Relaxed surfaces of MnFeB3 (Cmcm)

Miller indices refer to the conventional cell with roughly a = 2.9 Å, b = 17.8 Å, c = 3.0 Å. A slab's termination, or an adsorbate's site, needn't be the most stable one. Unless it was free, the lattice is the bulk crystal's, which may come from another functional.

A (131) slab with OH added as an adsorbate (B48Fe16HMn16O, net moment 0.3 μB), relaxed in RPBE with the first 40 atoms held:
82
Lattice="8.392 0 0 1.1202 9.5639 0 0 0 21.1306" pbc="T T F"
B 3.68 2.185 5.98
B 7.876 2.185 5.98
B 3.76 8.762 6.046
B 7.956 8.762 6.046
Fe 1.478 2.584 6.178
Fe 5.674 2.584 6.178
B 2.609 5.917 6.178
B 6.805 5.917 6.178
B 2.605 0.855 6.331
B 6.801 0.855 6.331
Mn 0.481 0.057 6.375
Mn 4.677 0.057 6.375
B 2.604 7.596 6.434
B 6.8 7.596 6.434
Mn 4.692 6.775 6.5
Mn 8.888 6.775 6.5
B 1.484 4.696 6.638
B 5.68 4.696 6.638
Fe 3.577 4.184 6.678
Fe 7.773 4.184 6.678
B 1.548 1.401 7.846
B 5.744 1.401 7.846
B 1.59 8.075 7.915
B 5.786 8.075 7.915
Fe 3.596 1.909 8.07
Fe 7.792 1.909 8.07
B 4.686 5.272 8.079
B 8.882 5.272 8.079
Mn 3.68 8.899 8.301
Mn 7.876 8.899 8.301
Mn 2.593 6.109 8.444
Mn 6.789 6.109 8.444
B 0.467 0.151 8.545
B 4.663 0.151 8.545
Fe 1.511 3.523 8.623
Fe 5.707 3.523 8.623
B 4.694 6.923 8.676
B 8.89 6.923 8.676
B 3.593 4.032 8.769
B 7.789 4.032 8.769
B 3.589 0.733 9.861
B 7.786 0.74 9.859
B 7.806 7.409 9.948
Fe 1.474 1.244 10.008
Fe 5.673 1.245 10.002
B 3.61 7.405 9.955
B 2.525 4.616 10.081
B 6.72 4.616 10.081
Mn 1.516 8.215 10.194
Mn 5.706 8.218 10.18
Mn 4.622 5.435 10.324
Mn 8.816 5.44 10.338
B 7.813 9.068 10.54
Fe 3.587 2.853 10.556
Fe 7.794 2.864 10.562
B 3.617 9.055 10.552
B 2.512 6.252 10.72
B 6.729 6.252 10.73
B 1.439 3.388 10.798
B 5.632 3.353 10.771
Fe 3.61 0.574 11.949
B 1.503 0.059 11.995
B 5.702 0.07 11.994
Fe 7.809 0.583 11.952
B 1.491 6.715 12.145
Mn 3.629 7.547 12.134
Mn 7.792 7.621 12.084
Mn 2.545 4.699 12.234
Mn 6.646 4.66 12.211
B 5.719 6.724 12.196
B 4.586 3.897 12.303
B 8.785 3.926 12.265
B 1.492 8.394 12.445
B 5.701 8.407 12.45
Fe 1.512 2.173 12.457
Fe 5.712 2.171 12.451
B 3.508 2.573 12.646
B 7.703 2.605 12.647
B 4.554 5.559 12.579
B 8.92 5.517 13.016
O 8.672 5.746 14.389
H 8.31 4.962 14.836

A (131) slab with OH added as an adsorbate (B48Fe16HMn16O, net moment 0.9 μB), relaxed in RPBE with the first 40 atoms held:
82
Lattice="8.392 0 0 1.1202 9.5639 0 0 0 21.1306" pbc="T T F"
B 3.68 2.185 5.98
B 7.876 2.185 5.98
B 3.76 8.762 6.046
B 7.956 8.762 6.046
Fe 1.478 2.584 6.178
Fe 5.674 2.584 6.178
B 2.609 5.917 6.178
B 6.805 5.917 6.178
B 2.605 0.855 6.331
B 6.801 0.855 6.331
Mn 0.481 0.057 6.375
Mn 4.677 0.057 6.375
B 2.604 7.596 6.434
B 6.8 7.596 6.434
Mn 4.692 6.775 6.5
Mn 8.888 6.775 6.5
B 1.484 4.696 6.638
B 5.68 4.696 6.638
Fe 3.577 4.184 6.678
Fe 7.773 4.184 6.678
B 1.548 1.401 7.846
B 5.744 1.401 7.846
B 1.59 8.075 7.915
B 5.786 8.075 7.915
Fe 3.596 1.909 8.07
Fe 7.792 1.909 8.07
B 4.686 5.272 8.079
B 8.882 5.272 8.079
Mn 3.68 8.899 8.301
Mn 7.876 8.899 8.301
Mn 2.593 6.109 8.444
Mn 6.789 6.109 8.444
B 0.467 0.151 8.545
B 4.663 0.151 8.545
Fe 1.511 3.523 8.623
Fe 5.707 3.523 8.623
B 4.694 6.923 8.676
B 8.89 6.923 8.676
B 3.593 4.032 8.769
B 7.789 4.032 8.769
B 3.588 0.74 9.861
B 7.78 0.736 9.852
B 7.806 7.412 9.943
Fe 1.471 1.242 10.002
Fe 5.669 1.247 10.014
B 3.609 7.407 9.951
B 2.515 4.618 10.08
B 6.714 4.614 10.074
Mn 1.52 8.211 10.178
Mn 5.71 8.225 10.178
Mn 4.61 5.43 10.32
Mn 8.817 5.429 10.331
B 3.618 9.057 10.544
B 7.814 9.058 10.538
Fe 3.582 2.867 10.56
Fe 7.748 2.843 10.666
B 2.517 6.254 10.712
B 6.703 6.275 10.68
B 1.428 3.367 10.777
B 5.642 3.367 10.794
Fe 3.608 0.572 11.942
Fe 7.847 0.554 11.924
B 1.52 0.065 11.999
B 5.706 0.065 11.969
Mn 3.612 7.554 12.12
Mn 7.807 7.559 12.114
Mn 2.499 4.712 12.248
Mn 6.676 4.811 12.181
B 1.5 6.722 12.193
B 5.696 6.75 12.187
B 4.583 3.921 12.278
B 8.783 3.907 12.269
Fe 1.549 2.178 12.413
B 1.51 8.397 12.445
B 5.698 8.421 12.446
Fe 5.681 2.155 12.482
B 4.545 5.576 12.574
B 8.72 5.559 12.589
B 3.522 2.577 12.654
B 7.852 2.471 12.898
O 7.146 2.449 14.165
H 7.128 3.314 14.616
